Relaxed structures from a DFT study of perovskite SrTiO3 with 1 Hf for Ti in 4 formula units; (001) film clamped to the lattice of SrMoO3

They can include metastable forms, forms that only their symmetry keeps from distorting, and reference structures, such as a clean host or a free molecule. Many lattices were held, and may come from another functional. Learned potentials proposed many of the starting structures, and made any amorphous part.

A crystal, started in the perovskite structure (1 Hf, 12 O, 4 Sr and 3 Ti atoms), relaxed in PBEsol while clamped as a (001) film:
20
Lattice="3.9511 3.9511 0 3.9511 -3.9511 0 -0.0126 -0.0138 -7.905" pbc="T T T"
O 5.829 -1.822 -7.887
O 1.683 0.064 -6.057
O 3.918 1.664 -6.037
Ti 2.017 2.003 -6.023
Hf 2.014 -1.952 -5.933
O 4.036 -1.67 -5.77
O 6.252 -0.052 -5.75
O 1.841 -1.837 -3.876
Sr 0.103 0.085 -3.925
Sr 4.047 0.068 -3.924
O 2.117 1.812 -3.899
O 3.97 -2.012 -2.078
O 5.914 -0.011 -2.108
Ti 2.087 2.055 -2.058
Ti 2.081 -1.887 -1.98
O 2.045 -0.006 -1.809
O 3.966 2.02 -1.832
Sr 0.044 0.041 -0.097
Sr 4.022 0.037 -0.094
O 6.076 1.813 -0.057

A crystal, started in the perovskite structure (1 Hf, 12 O, 4 Sr and 3 Ti atoms), relaxed in r2SCAN+rVV10 while clamped as a (001) film:
20
Lattice="3.961 3.961 0 3.961 -3.961 0 -0.0115 -0.0138 -7.9077" pbc="T T T"
O 5.859 -1.853 -7.893
O 1.711 0.065 -6.037
O 3.933 1.691 -6.027
Ti 2.022 2.006 -6.016
Hf 2.021 -1.959 -5.933
O 4.048 -1.683 -5.797
O 6.261 -0.049 -5.786
O 1.87 -1.863 -3.88
Sr 0.092 0.069 -3.921
Sr 4.045 0.06 -3.921
O 2.11 1.849 -3.904
O 3.979 -2.018 -2.068
O 5.927 -0.011 -2.086
Ti 2.088 2.059 -2.051
Ti 2.085 -1.895 -1.979
O 3.975 2.03 -1.854
O 2.054 -0.006 -1.839
O 2.117 -2.113 -0.058
Sr 0.046 0.039 -0.086
Sr 4.029 0.035 -0.085

A crystal, started in the perovskite structure (1 Hf, 12 O, 4 Sr and 3 Ti atoms), relaxed in LDA while clamped as a (001) film:
20
Lattice="3.9191 3.9191 0 3.9191 -3.9191 0 -0.0222 -0.0237 -7.8201" pbc="T T T"
O 5.78 -1.803 -7.813
O 1.647 0.058 -6.008
O 3.88 1.627 -5.974
Hf 1.991 -1.944 -5.868
Ti 1.994 1.978 -5.939
O 3.999 -1.642 -5.717
O 6.214 -0.059 -5.681
Sr 0.096 0.076 -3.87
Sr 4.005 0.062 -3.872
O 2.092 1.783 -3.869
O 1.822 -1.812 -3.836
O 3.943 -1.99 -2.057
O 5.873 -0.006 -2.102
Ti 2.051 -1.882 -1.957
Ti 2.056 2.028 -2.021
O 2.027 -0.001 -1.783
O 3.939 2.001 -1.819
Sr 0.033 0.033 -0.094
Sr 3.984 0.03 -0.09
O 6.027 1.783 -0.06
